Relaxed crystal structures

Cd5ZnO6 (P31m), relaxed in r2SCAN:
{"group": "P31m", "cell": {"a": 6.179, "c": 5.596}, "sites": [["Zn", "1a", 0, 0, 0], ["Cd", "2b", "1/3", "2/3", -0.0039], ["Cd", "3c", 0.3246, 0, 0.5002], ["O", "1a", 0, 0, 0.3514], ["O", "2b", "1/3", "2/3", 0.3915], ["O", "3c", 0.3075, 0, 0.8964]]}
